Relaxed structures from a DFT study of interstitial Mo inside the layer in free-standing monolayer 2H-MoS2

They can include metastable forms and reference structures, such as a clean host or a free molecule. Learned potentials proposed many of the starting structures, and made any amorphous part.

A slab (Mo37S72), relaxed in HSE06:
109
Lattice="18.902 0 0 -9.451 16.3696 0 0 0 19" pbc="T T F"
S 0 2.18 7.751
S -7.562 15.276 7.755
S 7.566 15.279 7.754
S 3.168 1.825 7.985
S 6.318 1.822 7.97
S 9.452 1.82 7.978
S 12.584 1.824 7.97
S 15.734 1.828 7.984
S 7.883 4.549 7.975
S 11.022 4.549 7.976
S -1.603 4.62 7.966
S 1.603 4.619 7.964
S 4.74 4.557 7.966
S 14.163 4.559 7.969
S -3.155 7.299 7.97
S 0 7.308 7.965
S 3.155 7.298 7.966
S 6.305 7.274 7.973
S 9.453 7.269 7.976
S 12.6 7.274 7.977
S -4.707 9.99 7.974
S -1.569 10.009 7.977
S 1.569 10.009 7.974
S 4.709 9.99 7.969
S 7.874 9.987 7.969
S 11.031 9.986 7.972
S -6.25 12.672 7.973
S -3.122 12.716 7.973
S 0 12.726 7.978
S 3.123 12.717 7.968
S 6.253 12.673 7.969
S 9.453 12.712 7.988
S -4.648 15.446 7.972
S 4.65 15.448 7.969
S -1.553 15.451 7.974
S 1.554 15.452 7.973
Mo 0.003 0.001 8.413
Mo 9.452 -0.001 9.527
Mo 12.564 -0.002 9.519
Mo 4.74 2.736 9.513
Mo 7.882 2.732 9.524
Mo 11.021 2.733 9.524
Mo 14.163 2.736 9.513
Mo -1.587 2.801 9.501
Mo 1.587 2.801 9.501
Mo -3.168 5.491 9.516
Mo 0.001 5.503 9.511
Mo 3.169 5.491 9.513
Mo 6.308 5.459 9.521
Mo 9.452 5.456 9.526
Mo 12.595 5.459 9.524
Mo -4.724 8.185 9.526
Mo -1.574 8.198 9.525
Mo 1.576 8.198 9.522
Mo 4.725 8.185 9.521
Mo 7.878 8.177 9.522
Mo 11.026 8.177 9.525
Mo -6.279 10.88 9.522
Mo -3.138 10.906 9.529
Mo 0.001 10.913 9.53
Mo 3.14 10.907 9.524
Mo 6.281 10.88 9.517
Mo 9.452 10.896 9.516
Mo -7.819 13.593 9.508
Mo -4.684 13.617 9.52
Mo -1.563 13.634 9.53
Mo 1.565 13.635 9.527
Mo 4.686 13.618 9.515
Mo 7.82 13.594 9.505
Mo -6.232 16.342 9.506
Mo 6.233 16.345 9.503
Mo -3.111 16.368 9.521
Mo 0.004 0.001 10.569
S 3.157 1.824 11.025
S 15.745 1.824 11.025
S 9.45 12.722 11.029
S 6.308 1.824 11.068
S 9.451 1.822 11.074
S 12.594 1.823 11.068
S 7.878 4.549 11.073
S 11.024 4.549 11.074
S -1.598 4.607 11.052
S 1.601 4.608 11.051
S 4.733 4.553 11.064
S 14.171 4.552 11.067
S -3.153 7.29 11.076
S 0.002 7.296 11.074
S 3.155 7.291 11.072
S 6.303 7.273 11.07
S 9.451 7.272 11.074
S 12.6 7.273 11.074
S -4.713 9.991 11.079
S -1.57 10.004 11.081
S 1.574 10.004 11.079
S 4.715 9.991 11.074
S 7.875 9.993 11.067
S 11.027 9.993 11.07
S -6.261 12.679 11.06
S -3.13 12.72 11.082
S 0.002 12.727 11.082
S 3.133 12.72 11.077
S 6.261 12.68 11.055
S -4.661 15.452 11.059
S -1.558 15.456 11.08
S 1.561 15.456 11.078
S 4.663 15.452 11.055
S 0 2.173 11.244
S -7.569 15.283 11.249
S 7.572 15.286 11.245

A slab (Mo37S72, charge -1, net moment 1 μB), relaxed in r2SCAN+rVV10:
109
Lattice="19.0338 0 0 -9.5169 16.4837 0 0 0 19" pbc="T T F"
S -7.598 15.4 7.744
S 7.575 15.384 7.727
S 0.002 2.117 7.793
S 6.359 1.836 7.943
S 9.515 1.834 7.945
S 12.672 1.835 7.943
S -1.609 4.633 7.944
S 1.607 4.633 7.945
S 4.766 4.586 7.945
S 7.933 4.585 7.944
S 11.098 4.584 7.944
S 14.266 4.584 7.946
S -3.176 7.339 7.94
S -0.002 7.342 7.94
S 3.171 7.339 7.94
S 6.345 7.329 7.945
S 9.515 7.33 7.945
S 12.685 7.328 7.945
S -4.742 10.058 7.94
S -1.582 10.069 7.94
S 1.576 10.069 7.94
S 4.736 10.057 7.94
S 7.927 10.072 7.946
S 11.101 10.074 7.947
S -6.29 12.765 7.944
S -3.146 12.802 7.937
S -0.004 12.808 7.94
S 3.138 12.8 7.937
S 6.282 12.761 7.946
S -4.677 15.557 7.949
S -1.566 15.557 7.938
S 1.559 15.557 7.938
S 4.669 15.554 7.949
S 3.189 1.837 7.967
S 15.846 1.832 7.969
S 9.514 12.837 7.975
Mo 9.499 16.405 8.388
Mo 14.257 2.75 9.5
Mo -1.61 2.821 9.5
Mo 1.613 2.819 9.5
Mo 4.776 2.753 9.5
Mo 7.936 2.754 9.5
Mo 11.095 2.753 9.5
Mo -3.185 5.523 9.5
Mo -0.002 5.528 9.5
Mo 3.183 5.524 9.5
Mo 6.349 5.5 9.5
Mo 9.516 5.5 9.5
Mo 12.682 5.499 9.5
Mo -4.756 8.24 9.501
Mo -1.587 8.249 9.501
Mo 1.582 8.249 9.501
Mo 4.752 8.24 9.501
Mo 7.929 8.243 9.501
Mo 11.101 8.243 9.501
Mo -6.319 10.961 9.501
Mo -3.158 10.978 9.501
Mo -0.003 10.982 9.501
Mo 3.152 10.977 9.501
Mo 6.313 10.957 9.501
Mo 9.513 10.992 9.501
Mo -7.845 13.696 9.501
Mo -4.711 13.709 9.5
Mo -1.574 13.725 9.5
Mo 1.567 13.724 9.5
Mo 4.702 13.706 9.5
Mo 7.839 13.696 9.501
Mo -6.259 16.462 9.5
Mo -3.125 16.48 9.5
Mo -0.003 16.48 9.5
Mo 3.119 16.479 9.5
Mo 6.256 16.453 9.5
Mo 9.499 16.403 10.609
S 3.189 1.836 11.033
S 15.846 1.832 11.031
S 9.514 12.837 11.026
S 6.359 1.836 11.057
S 9.516 1.834 11.056
S 12.672 1.835 11.057
S -1.609 4.632 11.057
S 1.607 4.632 11.056
S 4.766 4.586 11.055
S 7.933 4.584 11.056
S 11.098 4.584 11.056
S 14.265 4.583 11.055
S -3.176 7.339 11.061
S -0.002 7.342 11.061
S 3.171 7.339 11.061
S 6.345 7.328 11.056
S 9.515 7.329 11.056
S 12.685 7.328 11.056
S -4.742 10.058 11.061
S -1.582 10.069 11.061
S 1.576 10.069 11.061
S 4.736 10.057 11.061
S 7.927 10.072 11.055
S 11.101 10.074 11.055
S -6.289 12.766 11.057
S -3.146 12.803 11.064
S -0.004 12.808 11.061
S 3.138 12.801 11.064
S 6.282 12.761 11.055
S -4.677 15.557 11.051
S -1.566 15.558 11.062
S 1.56 15.557 11.062
S 4.669 15.554 11.05
S 0.002 2.116 11.207
S -7.597 15.4 11.256
S 7.575 15.385 11.273

A slab (Mo37S72, charge -2, net moment 2 μB), relaxed in r2SCAN+rVV10:
109
Lattice="19.0338 0 0 -9.5169 16.4837 0 0 0 19" pbc="T T F"
S -7.59 15.352 7.726
S -0.024 2.195 7.754
S 7.678 15.431 7.796
S 6.344 1.831 7.946
S 9.511 1.833 7.945
S 12.676 1.837 7.946
S 4.756 4.576 7.947
S 7.926 4.578 7.945
S 11.093 4.581 7.945
S 14.261 4.589 7.944
S -1.619 4.654 7.949
S 1.603 4.652 7.944
S -3.178 7.349 7.939
S 3.176 7.347 7.941
S 6.342 7.323 7.945
S 9.512 7.321 7.945
S 12.684 7.325 7.945
S 0 7.356 7.938
S -4.739 10.056 7.939
S -1.576 10.077 7.941
S 1.585 10.079 7.941
S 4.748 10.064 7.941
S 7.931 10.066 7.947
S 11.104 10.06 7.944
S -6.289 12.752 7.95
S -3.141 12.803 7.937
S 0.007 12.815 7.941
S 3.158 12.812 7.939
S 6.306 12.777 7.944
S -4.677 15.546 7.946
S -1.562 15.56 7.941
S 1.572 15.563 7.94
S 4.698 15.561 7.945
S 3.16 1.822 7.971
S 15.843 1.846 7.964
S 9.522 12.81 7.967
Mo 0.079 0.014 8.391
Mo 9.519 0 9.499
Mo 4.753 2.742 9.499
Mo 7.928 2.747 9.499
Mo -1.623 2.832 9.499
Mo 1.586 2.841 9.499
Mo 11.092 2.75 9.499
Mo 14.26 2.759 9.499
Mo -3.194 5.535 9.499
Mo -0.003 5.549 9.499
Mo 3.18 5.528 9.499
Mo 6.342 5.494 9.499
Mo 9.51 5.493 9.499
Mo 12.678 5.499 9.499
Mo -4.759 8.241 9.499
Mo 4.759 8.244 9.499
Mo 7.927 8.236 9.499
Mo 11.1 8.234 9.499
Mo -1.584 8.256 9.499
Mo 1.585 8.256 9.499
Mo -6.318 10.948 9.499
Mo -3.156 10.982 9.499
Mo 0.005 10.99 9.499
Mo 3.166 10.988 9.499
Mo 6.325 10.968 9.499
Mo 9.522 10.979 9.499
Mo -7.864 13.672 9.5
Mo -4.705 13.703 9.499
Mo -1.571 13.726 9.499
Mo 1.582 13.731 9.499
Mo 4.726 13.719 9.499
Mo 7.878 13.676 9.499
Mo -6.262 16.434 9.5
Mo -3.133 16.475 9.499
Mo 3.14 16.48 9.499
Mo 6.261 16.481 9.499
Mo 0.079 0.014 10.61
S 3.16 1.823 11.028
S 15.842 1.846 11.034
S -1.619 4.654 11.049
S -6.289 12.751 11.049
S 9.522 12.809 11.032
S 6.344 1.832 11.052
S 9.512 1.833 11.053
S 12.676 1.837 11.052
S 4.757 4.577 11.051
S 7.926 4.578 11.052
S 11.093 4.581 11.052
S 14.261 4.59 11.054
S 1.603 4.652 11.055
S -3.177 7.349 11.058
S 3.176 7.347 11.057
S 6.342 7.323 11.052
S 9.512 7.321 11.052
S 12.684 7.325 11.053
S 0 7.356 11.06
S -4.739 10.056 11.058
S -1.576 10.077 11.056
S 1.585 10.079 11.056
S 4.748 10.064 11.057
S 7.93 10.066 11.051
S 11.104 10.06 11.054
S -3.141 12.802 11.061
S 0.007 12.815 11.056
S 3.158 12.812 11.058
S 6.306 12.776 11.054
S -4.677 15.545 11.052
S -1.562 15.56 11.057
S 1.572 15.563 11.057
S 4.698 15.561 11.053
S -0.024 2.196 11.245
S 7.677 15.43 11.203
S -7.59 15.351 11.274

A slab (Mo37S72), relaxed in r2SCAN+rVV10:
109
Lattice="19.0338 0 0 -9.5169 16.4837 0 0 0 19" pbc="T T F"
S 7.929 15.164 6.851
Mo 7.931 16.325 8.626
S -0.054 1.758 8.9
S 6.346 1.824 8.944
S 9.515 1.824 8.944
S 15.916 1.758 8.9
S -1.586 4.552 8.927
S 1.592 4.55 8.922
S 4.765 4.571 8.917
S 7.931 4.576 8.918
S 11.097 4.571 8.917
S 14.269 4.55 8.922
S -3.174 7.312 8.91
S 0.002 7.312 8.91
S 3.178 7.33 8.906
S 6.347 7.338 8.903
S 9.515 7.338 8.903
S 12.684 7.33 8.906
S -4.758 10.076 8.919
S -1.586 10.069 8.922
S 1.586 10.076 8.919
S 4.766 10.104 8.912
S 7.931 10.111 8.903
S 11.096 10.104 8.912
S -6.346 12.833 8.949
S -3.173 12.823 8.943
S 0.001 12.823 8.943
S 3.174 12.833 8.949
S 6.364 12.908 8.935
S 9.498 12.908 8.936
S 3.183 1.803 8.957
S 12.679 1.803 8.957
S -7.94 15.57 9.011
S -4.765 15.568 8.965
S -1.586 15.565 8.952
S 1.593 15.568 8.965
S 4.767 15.57 9.011
Mo 1.59 2.724 10.493
Mo 14.272 2.724 10.493
Mo 17.448 2.732 10.506
Mo 4.762 2.751 10.493
Mo 7.931 2.754 10.491
Mo 11.099 2.751 10.493
Mo 0.004 5.479 10.467
Mo 3.179 5.496 10.464
Mo 6.347 5.506 10.466
Mo 9.514 5.506 10.466
Mo 12.683 5.495 10.464
Mo 15.858 5.479 10.467
Mo -1.586 8.228 10.467
Mo 1.588 8.236 10.464
Mo 14.273 8.236 10.464
Mo 4.765 8.257 10.459
Mo 7.931 8.264 10.455
Mo 11.097 8.257 10.459
Mo -6.344 10.988 10.479
Mo -3.171 10.979 10.483
Mo -0.001 10.979 10.483
Mo 3.172 10.988 10.479
Mo 6.357 11.026 10.467
Mo 9.505 11.025 10.467
Mo -7.929 13.735 10.521
Mo -4.753 13.73 10.51
Mo -1.586 13.729 10.503
Mo 1.581 13.73 10.51
Mo 4.756 13.735 10.521
Mo 7.931 13.861 10.48
Mo -6.331 16.479 10.546
Mo -3.168 16.482 10.509
Mo -0.004 16.482 10.509
Mo 3.159 16.478 10.546
Mo 0.067 0.018 10.639
Mo 15.795 0.017 10.639
S -1.586 4.585 12.03
S 1.601 4.577 12.024
S 4.764 4.599 12.029
S 7.931 4.6 12.029
S 11.097 4.599 12.029
S 14.261 4.576 12.024
S -3.177 7.314 12.019
S 0.005 7.315 12.019
S 3.182 7.332 12.015
S 6.35 7.346 12.014
S 9.512 7.346 12.014
S 12.68 7.332 12.015
S -4.761 10.057 12.03
S -1.586 10.052 12.032
S 1.589 10.057 12.03
S 4.776 10.086 12.02
S 7.931 10.094 12.015
S 11.086 10.086 12.02
S 6.384 12.852 12.033
S 9.478 12.852 12.034
S 6.349 1.843 12.053
S 9.513 1.843 12.053
S 0.011 1.886 12.103
S 3.177 1.853 12.066
S 12.685 1.853 12.066
S 15.851 1.886 12.103
S -6.338 12.795 12.059
S -3.167 12.799 12.055
S -0.005 12.799 12.055
S 3.165 12.795 12.059
S -7.869 15.513 12.149
S 4.697 15.513 12.149
S -4.734 15.556 12.078
S -1.586 15.561 12.063
S 1.562 15.556 12.078
S 7.931 15.6 12.119

A slab (Mo37S72), relaxed in HSE06:
109
Lattice="18.902 0 0 -9.451 16.3696 0 0 0 19" pbc="T T F"
S 7.875 15.07 6.852
Mo 7.877 16.202 8.63
S -0.051 1.746 8.918
S 15.803 1.745 8.918
S -1.575 4.519 8.946
S 1.583 4.52 8.94
S 4.733 4.539 8.937
S 7.876 4.544 8.939
S 11.02 4.539 8.937
S 14.17 4.52 8.94
S -3.151 7.262 8.93
S 0.002 7.262 8.93
S 3.156 7.279 8.926
S 6.303 7.286 8.922
S 9.45 7.286 8.922
S 12.597 7.279 8.926
S -4.723 10.006 8.939
S -1.575 10 8.943
S 1.574 10.006 8.939
S 4.732 10.033 8.931
S 7.876 10.038 8.918
S 11.021 10.033 8.93
S 6.315 12.817 8.948
S 9.437 12.817 8.948
S 3.165 1.79 8.975
S 6.304 1.811 8.965
S 9.449 1.811 8.965
S 12.587 1.79 8.975
S -6.299 12.743 8.967
S -3.15 12.734 8.964
S 0 12.734 8.964
S 3.149 12.743 8.968
S -7.877 15.462 9.026
S -4.728 15.46 8.985
S -1.575 15.457 8.973
S 1.579 15.46 8.985
S 4.728 15.462 9.026
Mo 1.581 2.705 10.501
Mo 4.731 2.732 10.505
Mo 7.876 2.735 10.504
Mo 11.022 2.732 10.505
Mo 14.172 2.705 10.501
Mo 17.327 2.709 10.513
Mo 0.004 5.44 10.478
Mo 15.748 5.44 10.478
Mo 3.158 5.457 10.475
Mo 6.304 5.468 10.478
Mo 9.449 5.468 10.478
Mo 12.595 5.457 10.475
Mo -1.575 8.17 10.479
Mo 1.578 8.178 10.476
Mo 4.733 8.199 10.47
Mo 7.876 8.206 10.465
Mo 11.02 8.199 10.47
Mo 14.175 8.178 10.476
Mo -6.3 10.912 10.49
Mo -3.149 10.903 10.496
Mo -0.001 10.903 10.496
Mo 3.15 10.912 10.49
Mo 6.314 10.949 10.474
Mo 9.438 10.949 10.474
Mo -7.872 13.64 10.529
Mo -4.719 13.634 10.522
Mo -1.575 13.634 10.516
Mo 1.57 13.634 10.523
Mo 4.722 13.64 10.529
Mo 7.876 13.766 10.479
Mo -3.145 16.367 10.523
Mo -0.004 16.367 10.523
Mo 0.069 0.019 10.641
Mo 15.684 0.018 10.64
Mo -6.284 16.365 10.556
Mo 3.135 16.365 10.556
S -1.575 4.55 12.031
S 1.59 4.543 12.026
S 14.163 4.543 12.026
S 4.732 4.567 12.033
S 7.876 4.569 12.034
S 11.021 4.567 12.033
S -3.155 7.262 12.023
S 0.005 7.262 12.023
S 3.161 7.281 12.019
S 6.307 7.296 12.017
S 9.446 7.296 12.017
S 12.592 7.281 12.019
S -4.728 9.987 12.034
S -1.575 9.981 12.037
S 1.579 9.987 12.034
S 4.745 10.017 12.022
S 7.876 10.025 12.015
S 11.008 10.017 12.022
S 6.345 12.766 12.028
S 9.408 12.766 12.028
S 3.155 1.841 12.068
S 6.305 1.831 12.058
S 9.447 1.831 12.058
S 12.598 1.841 12.068
S 0.013 1.871 12.103
S 15.739 1.871 12.102
S -6.295 12.706 12.061
S -3.145 12.71 12.06
S -0.004 12.71 12.06
S 3.145 12.706 12.061
S -7.816 15.406 12.147
S -4.701 15.448 12.082
S 1.551 15.448 12.083
S 4.667 15.406 12.148
S -1.575 15.453 12.069
S 7.876 15.492 12.111

A slab (Mo37S72, charge -1, net moment 1 μB), relaxed in HSE06:
109
Lattice="18.902 0 0 -9.451 16.3696 0 0 0 19" pbc="T T F"
S -7.529 15.276 7.74
S 7.529 15.276 7.74
S 0 2.117 7.796
S -3.151 7.286 7.948
S 0 7.29 7.947
S 3.152 7.286 7.948
S -4.706 9.986 7.949
S -1.568 9.998 7.949
S 1.568 9.998 7.948
S 4.707 9.986 7.949
S -3.12 12.711 7.946
S 0 12.718 7.949
S 3.121 12.711 7.946
S -1.552 15.447 7.948
S 1.553 15.447 7.948
S 3.165 1.819 7.978
S 6.316 1.82 7.952
S 9.451 1.818 7.954
S 12.586 1.82 7.952
S 15.738 1.819 7.978
S 7.88 4.549 7.953
S 11.023 4.549 7.953
S -1.597 4.599 7.953
S 1.598 4.599 7.953
S 4.735 4.55 7.954
S 14.168 4.55 7.954
S 6.303 7.274 7.954
S 9.451 7.275 7.953
S 12.6 7.274 7.954
S 7.875 9.999 7.954
S 11.028 9.999 7.954
S -6.243 12.672 7.954
S 6.243 12.672 7.954
S 9.451 12.742 7.984
S -4.642 15.446 7.959
S 4.643 15.446 7.959
Mo 9.451 16.294 8.397
Mo 4.743 2.73 9.501
Mo 7.882 2.731 9.501
Mo 11.02 2.731 9.501
Mo 14.16 2.73 9.501
Mo -1.598 2.798 9.5
Mo 1.598 2.798 9.5
Mo -3.162 5.484 9.5
Mo 0 5.489 9.5
Mo 3.163 5.484 9.5
Mo 6.307 5.458 9.501
Mo 9.451 5.458 9.501
Mo 12.595 5.458 9.501
Mo -4.721 8.18 9.501
Mo -1.574 8.19 9.501
Mo 1.574 8.19 9.501
Mo 4.721 8.18 9.501
Mo 7.877 8.182 9.501
Mo 11.026 8.182 9.501
Mo -6.273 10.879 9.501
Mo -3.133 10.899 9.501
Mo 0 10.904 9.501
Mo 3.134 10.899 9.501
Mo 6.273 10.879 9.501
Mo 9.451 10.91 9.5
Mo -7.79 13.598 9.5
Mo -4.674 13.61 9.501
Mo -1.56 13.627 9.502
Mo 1.56 13.627 9.502
Mo 4.674 13.61 9.501
Mo 7.79 13.598 9.5
Mo -6.218 16.34 9.5
Mo 6.218 16.34 9.501
Mo -3.102 16.363 9.501
Mo 0 16.363 9.502
Mo 3.102 16.363 9.501
Mo 9.451 16.293 10.6
S 3.164 1.819 11.023
S 6.316 1.82 11.05
S 9.451 1.819 11.048
S 15.738 1.819 11.023
S 7.88 4.549 11.049
S 11.023 4.549 11.049
S -1.597 4.599 11.047
S 1.597 4.599 11.047
S 4.734 4.551 11.047
S 14.168 4.551 11.047
S 6.303 7.274 11.048
S 9.451 7.275 11.048
S 12.6 7.274 11.048
S 7.875 9.999 11.047
S 11.028 9.999 11.047
S -6.244 12.673 11.047
S 6.244 12.672 11.047
S 9.451 12.743 11.016
S -4.643 15.446 11.043
S 4.644 15.446 11.043
S 12.587 1.82 11.05
S -3.151 7.286 11.053
S 0 7.29 11.053
S 3.152 7.286 11.053
S -4.706 9.986 11.053
S -1.568 9.997 11.054
S 1.569 9.997 11.054
S 4.707 9.985 11.053
S -3.121 12.711 11.057
S 0 12.717 11.054
S 3.121 12.711 11.057
S -1.553 15.447 11.055
S 1.553 15.447 11.055
S 0 2.117 11.204
S -7.528 15.277 11.26
S 7.529 15.276 11.26

A slab (Mo37S72, charge -2), relaxed in HSE06:
109
Lattice="18.902 0 0 -9.451 16.3696 0 0 0 19" pbc="T T F"
S -7.47 15.252 7.734
S 7.469 15.252 7.735
S 0 2.11 7.826
S 6.334 1.849 7.972
S 9.451 1.847 7.983
S 12.567 1.849 7.973
S 3.191 1.851 7.975
S 15.711 1.851 7.976
S -1.598 4.596 8.009
S 1.597 4.596 8.008
S 4.74 4.593 8.012
S 7.884 4.597 8.013
S 11.018 4.597 8.013
S 14.162 4.593 8.012
S -3.148 7.285 8.034
S 0 7.273 8.033
S 3.148 7.285 8.034
S 6.31 7.317 8.045
S 9.451 7.331 8.049
S 12.592 7.316 8.045
S -4.7 9.982 8.038
S -1.564 9.976 8.024
S 1.564 9.976 8.024
S 4.7 9.982 8.039
S -6.204 12.658 8.011
S -3.098 12.688 7.992
S 0 12.694 7.992
S 3.098 12.688 7.993
S 6.204 12.658 8.012
S -4.59 15.432 7.962
S -1.535 15.443 7.964
S 1.535 15.443 7.965
S 4.59 15.432 7.963
S 7.885 10.055 8.067
S 11.016 10.055 8.067
S 9.45 12.836 8.106
Mo 9.451 16.27 8.211
Mo 6.375 0.006 9.508
Mo 9.451 0.007 9.52
Mo 12.526 0.006 9.509
Mo 4.756 2.749 9.522
Mo 14.146 2.749 9.523
Mo 1.611 2.758 9.518
Mo 7.888 2.757 9.535
Mo 11.013 2.757 9.535
Mo 17.291 2.758 9.519
Mo -4.635 13.61 9.542
Mo -1.546 13.629 9.536
Mo 1.546 13.629 9.537
Mo 4.635 13.61 9.543
Mo -6.158 16.364 9.479
Mo 6.157 16.364 9.48
Mo -3.155 5.472 9.572
Mo 0 5.456 9.569
Mo 3.154 5.472 9.572
Mo 6.311 5.484 9.571
Mo 9.451 5.492 9.572
Mo 12.591 5.484 9.571
Mo -4.711 8.184 9.593
Mo -1.57 8.175 9.586
Mo 1.569 8.176 9.586
Mo 4.71 8.184 9.593
Mo 7.877 8.226 9.602
Mo 11.025 8.226 9.601
Mo -6.248 10.898 9.595
Mo -3.116 10.896 9.574
Mo 0 10.895 9.568
Mo 3.116 10.896 9.574
Mo 6.248 10.898 9.596
Mo 9.451 10.988 9.611
Mo -7.672 13.642 9.593
Mo 7.671 13.642 9.594
Mo 9.451 15.864 10.355
S 3.181 1.808 11.032
S 15.72 1.808 11.033
S -4.61 15.474 11.049
S 0 1.792 11.098
S 6.323 1.829 11.069
S 9.45 1.83 11.075
S 12.578 1.829 11.07
S -1.583 4.523 11.101
S 1.583 4.522 11.101
S 4.739 4.543 11.102
S 14.162 4.543 11.102
S 7.882 4.559 11.106
S 11.019 4.559 11.107
S -3.142 7.265 11.138
S 0 7.255 11.132
S 3.141 7.265 11.138
S 6.301 7.29 11.136
S 9.451 7.302 11.138
S 12.6 7.29 11.136
S -4.683 9.992 11.141
S -1.559 9.993 11.131
S 1.558 9.992 11.131
S 4.682 9.992 11.141
S 7.872 10.055 11.147
S 11.029 10.055 11.147
S -6.17 12.698 11.141
S -3.091 12.726 11.108
S -0.001 12.728 11.101
S 3.09 12.726 11.108
S 6.17 12.697 11.141
S 9.451 12.897 11.082
S -1.544 15.463 11.075
S 1.543 15.463 11.075
S 4.609 15.474 11.05
S -7.423 15.363 11.266
S 7.423 15.362 11.266

A slab (Mo37S72, charge -2, net moment 2 μB), relaxed in HSE06:
109
Lattice="18.902 0 0 -9.451 16.3696 0 0 0 19" pbc="T T F"
S 0 2.183 7.755
S -7.559 15.278 7.755
S 7.566 15.281 7.757
S -3.15 7.298 7.949
S 0.001 7.306 7.947
S 3.152 7.298 7.949
S -4.705 9.992 7.949
S -1.567 10.008 7.949
S 1.57 10.008 7.949
S 4.709 9.993 7.949
S -3.122 12.717 7.947
S 0.002 12.725 7.949
S 3.126 12.718 7.947
S -1.554 15.45 7.949
S 1.558 15.45 7.949
S 3.148 1.817 7.981
S 6.307 1.82 7.955
S 9.452 1.819 7.955
S 12.596 1.82 7.955
S 15.754 1.819 7.981
S 7.878 4.548 7.955
S 11.026 4.548 7.955
S -1.597 4.62 7.953
S 1.599 4.62 7.953
S 4.73 4.552 7.955
S 14.174 4.553 7.955
S 6.301 7.276 7.955
S 9.452 7.274 7.955
S 12.603 7.276 7.955
S 7.875 9.998 7.955
S 11.03 9.998 7.955
S -6.248 12.676 7.953
S 6.252 12.678 7.954
S 9.452 12.734 7.981
S -4.65 15.444 7.953
S 4.655 15.445 7.954
Mo 0.005 0.002 8.366
Mo 4.732 2.732 9.501
Mo 7.88 2.73 9.501
Mo 11.024 2.73 9.501
Mo 14.171 2.733 9.501
Mo -1.585 2.823 9.501
Mo 1.584 2.824 9.501
Mo -3.161 5.498 9.501
Mo 0.001 5.511 9.501
Mo 3.163 5.497 9.501
Mo 6.304 5.459 9.501
Mo 9.452 5.457 9.501
Mo 12.6 5.46 9.501
Mo -4.719 8.188 9.502
Mo -1.572 8.203 9.502
Mo 1.575 8.203 9.502
Mo 4.722 8.188 9.501
Mo 7.876 8.181 9.501
Mo 11.028 8.181 9.501
Mo -6.27 10.883 9.501
Mo -3.133 10.906 9.502
Mo 0.002 10.914 9.502
Mo 3.136 10.907 9.501
Mo 6.273 10.884 9.501
Mo 9.452 10.906 9.501
Mo -7.798 13.585 9.501
Mo -4.678 13.615 9.501
Mo -1.559 13.631 9.502
Mo 1.563 13.632 9.501
Mo 4.682 13.616 9.501
Mo 7.802 13.587 9.501
Mo -6.213 16.329 9.5
Mo 6.217 16.333 9.501
Mo -3.108 16.36 9.501
Mo 0.002 16.364 9.502
Mo 3.111 16.36 9.501
Mo 0.004 0.002 10.629
S 3.148 1.817 11.02
S 6.307 1.82 11.047
S 9.452 1.819 11.048
S 12.596 1.82 11.048
S 15.754 1.819 11.022
S 7.878 4.548 11.048
S 11.026 4.548 11.048
S -1.597 4.62 11.049
S 1.599 4.619 11.049
S 4.73 4.552 11.047
S 14.174 4.553 11.048
S 6.301 7.276 11.048
S 9.452 7.274 11.048
S 12.603 7.276 11.048
S 7.875 9.999 11.047
S 11.03 9.999 11.047
S -6.249 12.677 11.049
S 6.252 12.678 11.049
S 9.452 12.734 11.021
S -4.651 15.444 11.049
S 4.655 15.445 11.049
S -3.15 7.298 11.054
S 0.001 7.306 11.056
S 3.152 7.298 11.054
S -4.705 9.993 11.054
S -1.567 10.008 11.055
S 1.57 10.008 11.054
S 4.709 9.993 11.054
S -3.123 12.717 11.056
S 0.002 12.725 11.055
S 3.126 12.718 11.056
S -1.555 15.45 11.054
S 1.558 15.45 11.054
S 0 2.181 11.245
S -7.561 15.279 11.245
S 7.567 15.282 11.244
